Relaxed structures from a DFT study of these cases:
- the reaction O-H* + Ru(EtCp)2 → O-Ru(EtCp)* + EtCpH (Ru(EtCp)2 = bis(ethylcyclopentadienyl)ruthenium) at a full inhibitor layer of (dimethylamino)trimethylsilane (bound by SiMe3(NMe2) + H* → SiC3H9* + C2H7N; 2.5 per nm²), less one molecule per cell, on amorphous HfO2 with 6.7 OH per nm²
- bis(ethylcyclopentadienyl)ruthenium adsorbed on a full inhibitor layer of (dimethylamino)trimethylsilane (bound by SiMe3(NMe2) + H* → SiC3H9* + C2H7N; 2.5 per nm²), less one molecule per cell, on amorphous HfO2 with 6.7 OH per nm²
- the reaction O-[C3H9Si]* + Ru(EtCp)2 → O-Ru(EtCp)* + [C3H9Si]EtCp (Ru(EtCp)2 = bis(ethylcyclopentadienyl)ruthenium) at a full inhibitor layer of (dimethylamino)trimethylsilane (bound by SiMe3(NMe2) + H* → SiC3H9* + C2H7N; 2.5 per nm²), less one molecule per cell, on amorphous HfO2 with 6.7 OH per nm²
- the reaction O-H* + Ru(EtCp)2 → O-Ru(EtCp)* + EtCpH (Ru(EtCp)2 = bis(ethylcyclopentadienyl)ruthenium) at a full inhibitor layer of (dimethylamino)trimethylsilane (bound by SiMe3(NMe2) + H* → SiC3H9* + C2H7N; 2.5 per nm²) on amorphous HfO2 with 6.7 OH per nm²
- bis(ethylcyclopentadienyl)ruthenium adsorbed on a full inhibitor layer of (dimethylamino)trimethylsilane (bound by SiMe3(NMe2) + H* → SiC3H9* + C2H7N; 2.5 per nm²) on amorphous HfO2 with 6.7 OH per nm²
- the reaction O-[C3H9Si]* + Ru(EtCp)2 → O-Ru(EtCp)* + [C3H9Si]EtCp (Ru(EtCp)2 = bis(ethylcyclopentadienyl)ruthenium) at a full inhibitor layer of (dimethylamino)trimethylsilane (bound by SiMe3(NMe2) + H* → SiC3H9* + C2H7N; 2.5 per nm²) on amorphous HfO2 with 6.7 OH per nm²

They can include metastable forms and reference structures, such as a clean host or a free molecule. Learned potentials proposed many of the starting structures, and made any amorphous part.

A slab (C16H46Hf28O63RuSi3), relaxed in r2SCAN+rVV10 with the first 49 atoms held:
157
Lattice="11.0452 0 0 -0.3012 10.8186 0 0 0 32.5" pbc="T T F"
H 3.936 6.808 6
O 4.147 7.473 6.655
H 0.503 1.544 7.021
H 2.618 3.776 7.005
O 1.034 0.885 7.479
O 1.971 3.436 7.627
H 6.892 8.544 7.691
O 1.544 9.102 7.869
O 9.528 8.735 8.066
Hf 3.057 7.979 8.209
H 4.377 10.627 8.22
O 2.018 6.307 8.3
O 4.565 9.685 8.312
O 6.901 8.257 8.61
Hf -0.088 9.996 8.559
O 10.165 4.413 8.75
Hf 2.333 1.742 8.914
O 4.261 1.958 8.916
Hf 1.026 4.792 8.981
H 6.879 6.044 8.958
O 9.872 0.572 9.287
O 6.962 5.309 9.578
O 7.571 2.533 9.751
Hf 8.725 8.243 9.782
O 1.72 0.124 9.932
Hf 5.617 9.168 10.042
O 1.548 3.061 10.13
Hf 8.717 4.309 10.109
O 3.958 7.954 10.117
Hf 5.618 2.347 10.356
O 9.403 6.454 10.389
O 10.53 9.066 10.431
O 5.564 0.263 10.567
Hf 8.797 1.012 10.78
O 7.66 9.826 10.836
O 0.983 5.385 10.872
O 5.046 4.194 10.951
O 6.887 7.56 10.973
O 9.74 2.813 11.216
Hf 6.206 5.764 11.69
O 1.466 8.172 11.661
Hf 0.733 10.249 11.7
Hf -0.152 6.857 11.828
Hf 0.517 3.438 11.92
O 7.726 4.499 11.956
O 4.279 2.079 12.061
O 6.846 1.814 12.203
Hf 3.387 7.977 12.179
O 5.192 9.052 12.168
O 9.959 0.171 12.264
O 0.991 1.485 12.345
O 4.179 6.123 12.342
Hf 5.177 0.307 12.648
O 10.288 5.045 12.599
O 2.792 10.192 12.58
Hf 7.387 8.702 12.742
Hf 4.046 3.966 12.818
O 9.406 8.1 12.784
O 2.076 3.965 13.129
O 6.747 6.893 13.471
O 6.713 10.465 13.477
Hf 7.49 3.148 13.584
O 5.813 4.315 13.611
O 0.45 9.909 13.732
O 0.367 6.892 13.931
Hf 10.778 1.061 13.987
O -0.074 3.157 14.194
O 8.854 1.739 14.307
O 3.006 8.098 14.252
O 4.521 0 14.572
Hf 10.229 5.173 14.581
Hf 10.15 8.599 14.744
O 8.287 4.699 14.831
O 7.957 8.776 14.833
Hf 2.264 10.063 14.759
O 6.48 1.88 14.925
O 3.865 2.777 14.879
H 5.779 4.867 14.965
O 3.235 5.185 15.039
Hf 7.906 0.144 15.149
O 1.538 1.233 15.078
Hf 1.852 3.319 15.078
Hf 7.416 6.694 15.369
Hf 1.929 6.814 15.422
O 9.624 10.534 15.399
O 9.456 6.848 15.642
O 0.782 5.033 15.774
Hf 4.858 1.447 15.946
O 5.851 5.319 15.889
O 0.993 8.635 15.872
O 3.368 0.027 16.695
Hf 4.106 4.844 16.824
O 6.758 0.275 16.874
O 6.583 7.677 16.882
O 2.487 3.417 17.159
O 2.933 6.5 17.182
H 2.658 0.288 17.291
H 0.55 1.005 17.414
H 5.87 7.303 17.409
O 5.102 2.965 17.469
H 6.026 3.085 17.718
H 7.522 4.508 17.745
H 10.349 3.937 17.812
H 9.296 10.06 17.935
H 8.142 8.714 18.077
H 8.719 2.127 18.275
H 8.09 6.09 18.268
Si 7.322 0.077 18.429
C 0.868 1.321 18.412
H 0.32 5.247 18.391
Si 1.533 3.071 18.484
C 8.432 9.681 18.49
C 0.055 4.203 18.558
C 7.665 5.146 18.62
O 4.825 5.743 18.643
H 0.567 8.162 18.743
H 1.569 0.58 18.809
C 8.026 1.71 19.012
H -0.01 1.267 19.063
Ru 3.107 6.97 19.144
H 5.111 9.498 19.106
H 2.718 9.738 19.136
H 7.269 2.463 19.227
H 8.418 4.67 19.25
H 5.099 0.39 19.423
H 10.629 4.105 19.542
C 1.32 8.029 19.507
H 8.752 9.543 19.529
C 5.56 10.424 19.473
Si 6.137 5.511 19.642
C 2.457 8.867 19.717
H 8.591 1.566 19.939
H 3.408 2.547 20
C 2.567 3.243 20.018
H 6.64 7.911 19.957
H 2.969 4.254 20.124
H 5.562 3.18 20.347
C 1.444 6.929 20.416
H 0.77 6.087 20.484
H 5.835 10.289 20.522
C 6.55 7.045 20.615
C 5.813 4.117 20.844
C 3.24 8.313 20.795
H 1.966 3.022 20.905
H 7.521 6.899 21.099
C 2.617 7.113 21.236
H 4.149 8.735 21.193
H 5.819 7.272 21.39
H 6.707 3.947 21.451
H 4.991 4.358 21.519
H 2.744 5.237 22.228
C 3.003 6.282 22.414
H 4.087 6.319 22.553
H 1.22 6.721 23.578
C 2.305 6.765 23.689
H 2.575 7.799 23.91
H 2.585 6.147 24.545

A slab (C20H48Hf28O63RuSi2), relaxed in r2SCAN+rVV10 with the first 49 atoms held:
162
Lattice="11.0452 0 0 -0.3012 10.8186 0 0 0 32.5" pbc="T T F"
H 3.936 6.808 6
O 4.147 7.473 6.655
H 0.503 1.544 7.021
H 2.618 3.776 7.005
O 1.034 0.885 7.479
O 1.971 3.436 7.627
H 6.892 8.544 7.691
O 1.544 9.102 7.869
O 9.528 8.735 8.066
Hf 3.057 7.979 8.209
H 4.377 10.627 8.22
O 2.018 6.307 8.3
O 4.565 9.685 8.312
O 6.901 8.257 8.61
Hf -0.088 9.996 8.559
O 10.165 4.413 8.75
Hf 2.333 1.742 8.914
O 4.261 1.958 8.916
Hf 1.026 4.792 8.981
H 6.879 6.044 8.958
O 9.872 0.572 9.287
O 6.962 5.309 9.578
O 7.571 2.533 9.751
Hf 8.725 8.243 9.782
O 1.72 0.124 9.932
Hf 5.617 9.168 10.042
O 1.548 3.061 10.13
Hf 8.717 4.309 10.109
O 3.958 7.954 10.117
Hf 5.618 2.347 10.356
O 9.403 6.454 10.389
O 10.53 9.066 10.431
O 5.564 0.263 10.567
Hf 8.797 1.012 10.78
O 7.66 9.826 10.836
O 0.983 5.385 10.872
O 5.046 4.194 10.951
O 6.887 7.56 10.973
O 9.74 2.813 11.216
Hf 6.206 5.764 11.69
O 1.466 8.172 11.661
Hf 0.733 10.249 11.7
Hf -0.152 6.857 11.828
Hf 0.517 3.438 11.92
O 7.726 4.499 11.956
O 4.279 2.079 12.061
O 6.846 1.814 12.203
Hf 3.387 7.977 12.179
O 5.192 9.052 12.168
O 9.971 0.178 12.255
O 1.001 1.494 12.354
O 4.182 6.123 12.351
O 2.784 10.184 12.545
Hf 5.162 0.299 12.626
O 10.291 5.046 12.603
Hf 7.386 8.702 12.745
Hf 4.043 3.955 12.825
O 9.407 8.104 12.795
O 2.072 3.997 13.153
O 6.753 6.895 13.475
O 6.704 10.47 13.485
Hf 7.495 3.15 13.592
O 5.813 4.31 13.611
O 0.448 9.911 13.732
O 0.378 6.887 13.927
Hf 10.784 1.072 13.99
O -0.059 3.165 14.214
O 3.001 8.116 14.242
O 8.859 1.742 14.278
O 4.455 0.068 14.517
Hf 10.234 5.162 14.589
O 8.294 4.707 14.823
Hf 10.144 8.61 14.755
O 7.943 8.775 14.842
Hf 2.245 10.082 14.755
O 3.872 2.798 14.857
H 5.808 4.875 14.949
O 6.548 1.904 15.05
O 1.545 1.238 15.098
Hf 1.873 3.34 15.112
O 3.229 5.233 15.111
Hf 7.895 0.147 15.15
Hf 7.427 6.714 15.379
Hf 1.912 6.82 15.372
O 9.621 10.534 15.374
O 9.466 6.851 15.642
O 0.772 5.05 15.816
Hf 4.852 1.421 15.947
O 5.894 5.322 15.877
O 0.991 8.637 15.875
O 6.142 10.789 16.647
O 3.094 10.775 16.692
Hf 4.197 4.843 16.879
O 6.601 7.704 16.916
H 6.015 9.875 16.955
H 10.91 2.043 17.191
O 2.57 3.457 17.169
O 2.953 6.588 17.189
H 2.798 0.092 17.433
O 5.151 2.945 17.438
H 6.025 7.222 17.523
H 6.075 3.08 17.677
H 10.445 3.691 17.678
C 10.952 2.779 18.002
H 3.014 7.106 17.995
H -0.143 10.594 17.956
H 8.767 0.924 18.114
H 0.013 7.239 18.28
C 10.033 10.169 18.434
Si 1.656 3.147 18.529
H 7.824 4.24 18.516
H 8.048 5.99 18.536
H 1.738 8.958 18.461
C 8.734 10.763 18.485
O 4.962 5.582 18.576
H 10.399 2.348 18.843
C 9.96 8.878 19.047
C 7.74 5.134 19.145
H 1.188 5.486 19.108
C 7.852 9.847 19.134
H 1.913 0.752 19.225
H 3.479 1.61 19.229
C 0.009 7.87 19.181
H 6.801 10.005 19.32
C 2.412 1.7 19.446
C 1.39 8.483 19.382
C 8.61 8.692 19.48
C 1.666 4.652 19.624
H 2.116 7.722 19.682
Si 6 5.352 19.818
H 2.679 4.958 19.899
H 8.472 5.022 19.951
H 10.812 7.209 20.02
H 8.236 7.815 19.981
H 5.629 2.912 20.191
H 1.359 9.237 20.17
H 5.993 7.77 20.39
H 2.314 1.851 20.524
H 1.11 4.461 20.547
Ru 9.424 10.419 20.522
C 5.55 3.82 20.794
C 5.883 6.837 20.947
H 10.798 2.257 21.19
H 4.527 3.874 21.175
H 4.9 6.856 21.427
C 10.451 1.337 21.638
H 6.213 3.709 21.657
H 6.636 6.827 21.739
H 1.274 0.111 21.81
H 8.258 1.702 21.917
C 0.209 0.203 21.966
C 9.109 1.048 22.029
H 9.256 7.409 22.029
H 0.451 8.416 22.574
C 10.119 10.024 22.561
C 8.789 10.556 22.598
H 7.915 10.051 22.982
C 9.563 7.595 23.059
C 10.593 8.716 23.115
H 9.97 6.671 23.473
H 8.668 7.848 23.632
H -0.144 8.87 24.156

A slab (C20H48Hf28O63RuSi2), relaxed in r2SCAN+rVV10 with the first 49 atoms held:
162
Lattice="11.0452 0 0 -0.3012 10.8186 0 0 0 32.5" pbc="T T F"
H 3.936 6.808 6
O 4.147 7.473 6.655
H 0.503 1.544 7.021
H 2.618 3.776 7.005
O 1.034 0.885 7.479
O 1.971 3.436 7.627
H 6.892 8.544 7.691
O 1.544 9.102 7.869
O 9.528 8.735 8.066
Hf 3.057 7.979 8.209
H 4.377 10.627 8.22
O 2.018 6.307 8.3
O 4.565 9.685 8.312
O 6.901 8.257 8.61
Hf -0.088 9.996 8.559
O 10.165 4.413 8.75
Hf 2.333 1.742 8.914
O 4.261 1.958 8.916
Hf 1.026 4.792 8.981
H 6.879 6.044 8.958
O 9.872 0.572 9.287
O 6.962 5.309 9.578
O 7.571 2.533 9.751
Hf 8.725 8.243 9.782
O 1.72 0.124 9.932
Hf 5.617 9.168 10.042
O 1.548 3.061 10.13
Hf 8.717 4.309 10.109
O 3.958 7.954 10.117
Hf 5.618 2.347 10.356
O 9.403 6.454 10.389
O 10.53 9.066 10.431
O 5.564 0.263 10.567
Hf 8.797 1.012 10.78
O 7.66 9.826 10.836
O 0.983 5.385 10.872
O 5.046 4.194 10.951
O 6.887 7.56 10.973
O 9.74 2.813 11.216
Hf 6.206 5.764 11.69
O 1.466 8.172 11.661
Hf 0.733 10.249 11.7
Hf -0.152 6.857 11.828
Hf 0.517 3.438 11.92
O 7.726 4.499 11.956
O 4.279 2.079 12.061
O 6.846 1.814 12.203
Hf 3.387 7.977 12.179
O 5.192 9.052 12.168
O 9.957 0.169 12.265
O 0.985 1.483 12.341
O 4.179 6.114 12.343
O 2.789 10.177 12.54
Hf 5.158 0.299 12.628
O 10.295 5.041 12.596
Hf 7.389 8.705 12.739
Hf 4.041 3.983 12.803
O 9.405 8.096 12.786
O 2.088 3.914 13.157
O 6.746 6.89 13.468
O 6.699 10.466 13.479
Hf 7.488 3.135 13.604
O 5.797 4.279 13.62
O 0.446 9.908 13.729
O 0.375 6.885 13.92
Hf 10.792 1.07 13.99
O -0.063 3.163 14.219
O 3.007 8.111 14.236
O 8.867 1.738 14.263
O 4.433 0.116 14.516
Hf 10.224 5.162 14.58
O 8.281 4.705 14.81
Hf 10.154 8.599 14.75
O 7.951 8.773 14.83
Hf 2.247 10.079 14.753
H 5.804 4.867 14.961
Hf 7.913 0.139 15.135
O 1.571 1.233 15.073
O 6.568 1.879 15.08
O 3.909 2.849 15.135
Hf 1.864 3.342 15.146
O 3.207 5.209 15.056
Hf 7.412 6.697 15.361
Hf 1.923 6.808 15.378
O 9.634 10.529 15.399
O 9.446 6.846 15.631
O 0.752 5.064 15.804
O 5.887 5.314 15.883
O 0.988 8.626 15.865
Hf 4.906 1.351 16.029
O 6.198 10.686 16.637
O 3.107 10.693 16.697
Hf 4.183 4.702 16.838
O 6.552 7.735 16.873
H 6.103 9.745 16.893
H 0.08 1.751 17.147
O 3.009 6.537 17.147
O 2.407 3.561 17.221
H 10.208 3.256 17.373
H 5.916 7.256 17.417
H 2.507 10.722 17.447
O 5.032 2.8 17.556
H 10.153 10.409 17.771
C 10.877 2.542 17.864
H 3.058 6.971 18.001
H 8.288 8.508 18.186
H 7.693 1.896 18.263
H 5.541 2.8 18.372
Si 1.376 3.373 18.506
O 4.876 5.397 18.576
H 0.496 5.689 18.586
H 7.955 6.205 18.61
H 10.318 2.058 18.669
H 7.755 4.449 18.678
C 9.918 9.955 18.722
C 8.94 8.937 18.935
H 5.668 10.79 19.077
C 7.562 1.539 19.276
C 0.968 5.01 19.299
C 7.652 5.375 19.252
H 2.494 1.306 19.351
C 6.65 0.521 19.707
H 1.867 5.491 19.696
C 2.263 2.298 19.75
Si 5.886 5.579 19.843
H 5.937 8.073 19.874
H 3.212 2.76 20.034
C 10.521 10.253 19.982
H 0.277 4.865 20.135
H 8.363 5.329 20.082
Ru 8.392 10.699 20.102
H 0.554 0.163 20.158
C 8.95 8.607 20.325
C 8.274 1.997 20.429
H 9.01 2.788 20.449
C 5.612 7.287 20.563
H 1.672 2.165 20.661
H 5.668 3.274 20.797
H 4.549 7.436 20.772
H 8.319 7.872 20.797
C 9.929 9.419 20.984
C 6.812 0.358 21.116
C 5.513 4.296 21.154
H 4.48 4.379 21.505
H 6.152 7.439 21.502
C 7.813 1.275 21.574
H 5.954 10.485 21.73
H 6.168 4.431 22.021
C 10.315 9.366 22.427
H 0.158 8.731 22.535
H 10.624 10.368 22.746
C 8.227 1.537 22.995
H 8.523 2.588 23.072
H 8.985 7.798 23.123
H 8.291 9.417 23.19
H 9.117 0.955 23.251
C 9.21 8.845 23.337
H 6.22 1.813 23.77
H 6.858 0.187 24.012
C 7.123 1.246 24.006
H 9.498 8.913 24.387
H 7.44 1.512 25.016

A slab (C20H48Hf28O63RuSi2), relaxed in r2SCAN+rVV10 with the first 49 atoms held:
162
Lattice="11.0452 0 0 -0.3012 10.8186 0 0 0 32.5" pbc="T T F"
H 3.936 6.808 6
O 4.147 7.473 6.655
H 0.503 1.544 7.021
H 2.618 3.776 7.005
O 1.034 0.885 7.479
O 1.971 3.436 7.627
H 6.892 8.544 7.691
O 1.544 9.102 7.869
O 9.528 8.735 8.066
Hf 3.057 7.979 8.209
H 4.377 10.627 8.22
O 2.018 6.307 8.3
O 4.565 9.685 8.312
O 6.901 8.257 8.61
Hf -0.088 9.996 8.559
O 10.165 4.413 8.75
Hf 2.333 1.742 8.914
O 4.261 1.958 8.916
Hf 1.026 4.792 8.981
H 6.879 6.044 8.958
O 9.872 0.572 9.287
O 6.962 5.309 9.578
O 7.571 2.533 9.751
Hf 8.725 8.243 9.782
O 1.72 0.124 9.932
Hf 5.617 9.168 10.042
O 1.548 3.061 10.13
Hf 8.717 4.309 10.109
O 3.958 7.954 10.117
Hf 5.618 2.347 10.356
O 9.403 6.454 10.389
O 10.53 9.066 10.431
O 5.564 0.263 10.567
Hf 8.797 1.012 10.78
O 7.66 9.826 10.836
O 0.983 5.385 10.872
O 5.046 4.194 10.951
O 6.887 7.56 10.973
O 9.74 2.813 11.216
Hf 6.206 5.764 11.69
O 1.466 8.172 11.661
Hf 0.733 10.249 11.7
Hf -0.152 6.857 11.828
Hf 0.517 3.438 11.92
O 7.726 4.499 11.956
O 4.279 2.079 12.061
O 6.846 1.814 12.203
Hf 3.387 7.977 12.179
O 5.192 9.052 12.168
O 9.956 0.166 12.263
O 0.983 1.479 12.338
O 4.177 6.113 12.338
O 2.792 10.176 12.542
Hf 5.157 0.299 12.631
O 10.295 5.04 12.593
Hf 7.388 8.703 12.743
Hf 4.036 3.994 12.786
O 9.404 8.096 12.788
O 2.091 3.888 13.156
O 6.741 6.888 13.469
O 6.695 10.463 13.488
Hf 7.483 3.129 13.608
O 5.787 4.265 13.619
O 0.446 9.905 13.729
O 0.377 6.882 13.918
Hf 10.791 1.067 13.987
O -0.065 3.16 14.217
O 3.013 8.106 14.235
O 8.865 1.734 14.262
O 4.429 0.131 14.521
Hf 10.221 5.158 14.577
O 8.278 4.699 14.808
Hf 10.156 8.595 14.754
O 7.949 8.769 14.836
Hf 2.246 10.075 14.755
H 5.797 4.864 14.952
O 3.201 5.194 15.034
Hf 7.916 0.137 15.142
O 1.572 1.229 15.073
O 6.567 1.871 15.091
O 3.913 2.855 15.219
Hf 1.861 3.339 15.151
Hf 7.41 6.69 15.365
Hf 1.927 6.802 15.376
O 9.635 10.527 15.396
O 9.445 6.838 15.623
O 0.75 5.064 15.799
O 5.879 5.307 15.875
O 0.994 8.619 15.86
Hf 4.919 1.326 16.058
O 3.115 10.662 16.699
O 6.223 10.685 16.675
Hf 4.177 4.663 16.818
O 6.576 7.718 16.893
H 6.134 9.742 16.924
H -0.038 1.972 16.97
O 3.021 6.508 17.138
O 2.373 3.58 17.232
H 10.082 3.416 17.434
H 5.945 7.242 17.446
H 2.535 10.641 17.465
O 5.023 2.761 17.594
H 8.689 8.675 17.696
C 10.781 2.657 17.795
H 10.534 10.648 17.776
H 3.076 6.924 18.001
H 7.619 4.136 18.083
H 8.057 5.836 18.278
H 10.267 2.049 18.544
H 5.393 2.768 18.48
Si 1.302 3.42 18.485
C 9.37 8.892 18.507
O 4.888 5.362 18.56
H 0.484 5.761 18.606
C 10.328 9.948 18.57
C 7.715 4.945 18.815
H 7.973 1.841 18.993
H 2.389 1.326 19.239
H 6.083 10.494 19.221
C 0.946 5.058 19.303
H 8.507 4.669 19.518
C 2.127 2.277 19.709
Si 6.077 5.268 19.673
H 1.865 5.506 19.692
C 9.427 8.174 19.739
C -0.078 9.881 19.846
C 7.906 1.19 19.855
C 7.055 0.049 19.98
H 8.82 7.32 19.996
H 6.384 7.712 19.95
H 3.054 2.726 20.074
H 0.263 4.925 20.148
Ru 8.83 10.231 20.142
H 0.702 10.537 20.205
H 10.078 2.809 20.522
H 5.755 2.878 20.491
H 1.493 2.064 20.572
C 6.126 6.879 20.611
C 10.415 8.781 20.578
C 5.723 3.893 20.899
C 8.646 1.344 21.075
H 5.146 7.086 21.052
C 6.967 10.304 21.274
C 9.554 2.482 21.424
H 4.741 4.037 21.357
H 6.861 6.87 21.422
H 8.939 3.337 21.734
H 6.464 3.911 21.705
H 6.478 9.428 21.67
H 0.718 7.67 21.775
C 8.245 0.279 21.945
C -0.174 8.294 21.917
H 9.546 6.587 22.127
H 0.082 1.267 22.28
C 10.557 2.166 22.526
H 0.146 9.152 22.516
H 0.21 2.993 22.665
C 9.818 7.493 22.673
H 8.911 8.086 22.808
H 8.613 0.112 22.946
H 10.057 1.996 23.48
H 10.185 7.188 23.654

A slab (C6H30Hf28O63Si2), relaxed in r2SCAN+rVV10 with the first 49 atoms held:
129
Lattice="11.0452 0 0 -0.3012 10.8186 0 0 0 30" pbc="T T F"
H 3.936 6.808 6
O 4.147 7.473 6.655
H 0.503 1.544 7.021
H 2.618 3.776 7.005
O 1.034 0.885 7.479
O 1.971 3.436 7.627
H 6.892 8.544 7.691
O 1.544 9.102 7.87
O 9.528 8.735 8.066
Hf 3.057 7.979 8.209
H 4.377 10.627 8.22
O 2.018 6.307 8.3
O 4.565 9.685 8.312
O 6.901 8.257 8.61
Hf -0.088 9.996 8.559
O 10.165 4.413 8.75
Hf 2.333 1.742 8.914
O 4.261 1.958 8.916
Hf 1.026 4.792 8.981
H 6.879 6.044 8.958
O 9.872 0.572 9.287
O 6.962 5.309 9.578
O 7.571 2.533 9.751
Hf 8.725 8.243 9.782
O 1.72 0.124 9.932
Hf 5.617 9.168 10.042
O 1.548 3.061 10.13
Hf 8.717 4.309 10.109
O 3.958 7.954 10.117
Hf 5.618 2.347 10.356
O 9.403 6.454 10.389
O 10.53 9.066 10.431
O 5.564 0.263 10.567
Hf 8.797 1.012 10.78
O 7.66 9.826 10.836
O 0.983 5.385 10.872
O 5.046 4.194 10.951
O 6.887 7.56 10.973
O 9.74 2.813 11.216
Hf 6.206 5.764 11.69
O 1.466 8.172 11.661
Hf 0.733 10.249 11.7
Hf -0.152 6.857 11.828
Hf 0.517 3.438 11.92
O 7.726 4.499 11.956
O 4.279 2.079 12.061
O 6.846 1.814 12.203
Hf 3.387 7.977 12.179
O 5.192 9.052 12.168
O 9.958 0.168 12.264
O 0.985 1.482 12.341
O 4.176 6.114 12.338
O 2.791 10.178 12.546
Hf 5.161 0.3 12.63
O 10.295 5.041 12.596
Hf 7.388 8.704 12.741
Hf 4.037 3.986 12.791
O 9.407 8.097 12.786
O 2.087 3.905 13.156
O 6.746 6.891 13.469
O 6.696 10.465 13.484
Hf 7.489 3.136 13.604
O 5.794 4.277 13.605
O 0.448 9.909 13.73
O 0.38 6.884 13.921
Hf 10.793 1.069 13.993
O -0.066 3.162 14.222
O 3.006 8.108 14.239
O 8.866 1.735 14.263
O 4.44 0.116 14.522
Hf 10.22 5.163 14.58
Hf 10.152 8.602 14.749
O 8.28 4.702 14.809
O 7.951 8.775 14.829
Hf 2.249 10.078 14.754
H 5.791 4.884 14.924
O 3.196 5.206 15.05
Hf 7.914 0.141 15.139
O 1.574 1.235 15.072
O 6.563 1.879 15.072
Hf 1.86 3.34 15.148
O 3.915 2.86 15.159
Hf 7.41 6.706 15.372
Hf 1.918 6.808 15.383
O 9.632 10.529 15.399
O 9.449 6.849 15.626
O 0.746 5.062 15.808
O 5.869 5.324 15.849
O 0.99 8.626 15.869
Hf 4.913 1.349 16.035
O 3.111 10.693 16.696
O 6.232 10.729 16.693
Hf 4.183 4.694 16.816
O 6.558 7.737 16.881
H 6.124 9.792 16.954
H 10.305 3.06 17.195
O 2.393 3.539 17.225
O 3.003 6.505 17.162
H 0.044 1.487 17.433
H 5.922 7.255 17.424
H 2.513 10.732 17.446
O 5.029 2.8 17.564
H 7.696 4.169 17.783
C 10.867 2.448 17.907
H 3.107 6.959 18
H 8.248 5.827 18.08
H 5.504 2.832 18.397
Si 1.369 3.312 18.51
O 4.992 5.429 18.509
C 7.851 4.926 18.559
H 0.443 5.602 18.593
H 10.197 2.255 18.751
H 8.634 4.561 19.23
H 2.525 1.259 19.322
C 0.944 4.942 19.304
Si 6.278 5.304 19.511
C 2.255 2.229 19.747
H 1.846 5.445 19.663
H 6.691 7.725 19.753
H 3.179 2.706 20.083
H 0.284 4.798 20.163
H 6.041 2.906 20.313
C 6.497 6.903 20.447
H 1.635 2.044 20.628
C 5.985 3.912 20.741
H 5.608 7.153 21.031
H 7.344 6.847 21.136
H 5.005 4.013 21.215
H 6.739 3.944 21.532

A slab (C6H30Hf28O63Si2), relaxed in r2SCAN+rVV10 with the first 49 atoms held:
129
Lattice="11.0452 0 0 -0.3012 10.8186 0 0 0 30" pbc="T T F"
H 3.936 6.808 6
O 4.147 7.473 6.655
H 0.503 1.544 7.021
H 2.618 3.776 7.005
O 1.034 0.885 7.479
O 1.971 3.436 7.627
H 6.892 8.544 7.691
O 1.544 9.102 7.87
O 9.528 8.735 8.066
Hf 3.057 7.979 8.209
H 4.377 10.627 8.22
O 2.018 6.307 8.3
O 4.565 9.685 8.312
O 6.901 8.257 8.61
Hf -0.088 9.996 8.559
O 10.165 4.413 8.75
Hf 2.333 1.742 8.914
O 4.261 1.958 8.916
Hf 1.026 4.792 8.981
H 6.879 6.044 8.958
O 9.872 0.572 9.287
O 6.962 5.309 9.578
O 7.571 2.533 9.751
Hf 8.725 8.243 9.782
O 1.72 0.124 9.932
Hf 5.617 9.168 10.042
O 1.548 3.061 10.13
Hf 8.717 4.309 10.109
O 3.958 7.954 10.117
Hf 5.618 2.347 10.356
O 9.403 6.454 10.389
O 10.53 9.066 10.431
O 5.564 0.263 10.567
Hf 8.797 1.012 10.78
O 7.66 9.826 10.836
O 0.983 5.385 10.872
O 5.046 4.194 10.951
O 6.887 7.56 10.973
O 9.74 2.813 11.216
Hf 6.206 5.764 11.69
O 1.466 8.172 11.661
Hf 0.733 10.249 11.7
Hf -0.152 6.857 11.828
Hf 0.517 3.438 11.92
O 7.726 4.499 11.956
O 4.279 2.079 12.061
O 6.846 1.814 12.203
Hf 3.387 7.977 12.179
O 5.192 9.052 12.168
O 9.96 0.169 12.264
O 0.986 1.482 12.342
O 4.176 6.114 12.34
O 2.791 10.178 12.546
Hf 5.161 0.299 12.63
O 10.295 5.041 12.596
Hf 7.388 8.703 12.741
Hf 4.038 3.984 12.796
O 9.406 8.096 12.787
O 2.087 3.914 13.156
O 6.746 6.891 13.47
O 6.697 10.465 13.484
Hf 7.49 3.137 13.601
O 5.797 4.28 13.606
O 0.448 9.908 13.73
O 0.378 6.885 13.922
Hf 10.792 1.068 13.992
O -0.064 3.162 14.22
O 3.005 8.109 14.24
O 8.866 1.735 14.263
O 4.443 0.113 14.523
Hf 10.222 5.163 14.58
O 8.281 4.703 14.81
Hf 10.151 8.603 14.75
O 7.95 8.774 14.831
Hf 2.249 10.08 14.754
H 5.795 4.879 14.929
Hf 7.913 0.141 15.139
O 1.574 1.234 15.071
O 6.563 1.88 15.07
O 3.912 2.858 15.134
Hf 1.862 3.341 15.144
O 3.198 5.212 15.056
Hf 7.413 6.705 15.371
Hf 1.915 6.811 15.382
O 9.631 10.529 15.399
O 9.451 6.848 15.628
O 0.748 5.06 15.808
O 5.873 5.322 15.854
O 0.989 8.628 15.869
Hf 4.908 1.358 16.028
O 3.109 10.703 16.696
O 6.229 10.733 16.69
Hf 4.182 4.712 16.821
O 6.57 7.726 16.889
H 6.118 9.8 16.959
H 10.294 3.04 17.23
O 2.407 3.536 17.219
O 2.993 6.514 17.166
H 0.094 1.485 17.365
H 5.934 7.245 17.433
H 2.507 10.749 17.444
O 5.033 2.815 17.557
C 10.898 2.413 17.893
H 7.64 4.097 17.876
H 3.106 6.976 17.998
H 8.236 5.74 18.134
H 5.577 2.85 18.346
Si 1.385 3.296 18.502
O 4.979 5.466 18.512
C 7.807 4.866 18.636
H 0.45 5.584 18.575
H 10.263 2.148 18.743
H 2.573 1.263 19.315
H 8.572 4.496 19.326
C 0.938 4.922 19.294
Si 6.235 5.336 19.551
C 2.281 2.226 19.742
H 1.827 5.426 19.678
H 6.72 7.753 19.706
H 3.193 2.719 20.086
H 0.258 4.768 20.136
H 5.803 2.999 20.427
C 6.512 6.959 20.428
H 1.658 2.024 20.617
C 5.838 4.017 20.828
H 5.641 7.254 21.017
H 7.369 6.896 21.104
H 4.866 4.215 21.286
H 6.582 4.011 21.628
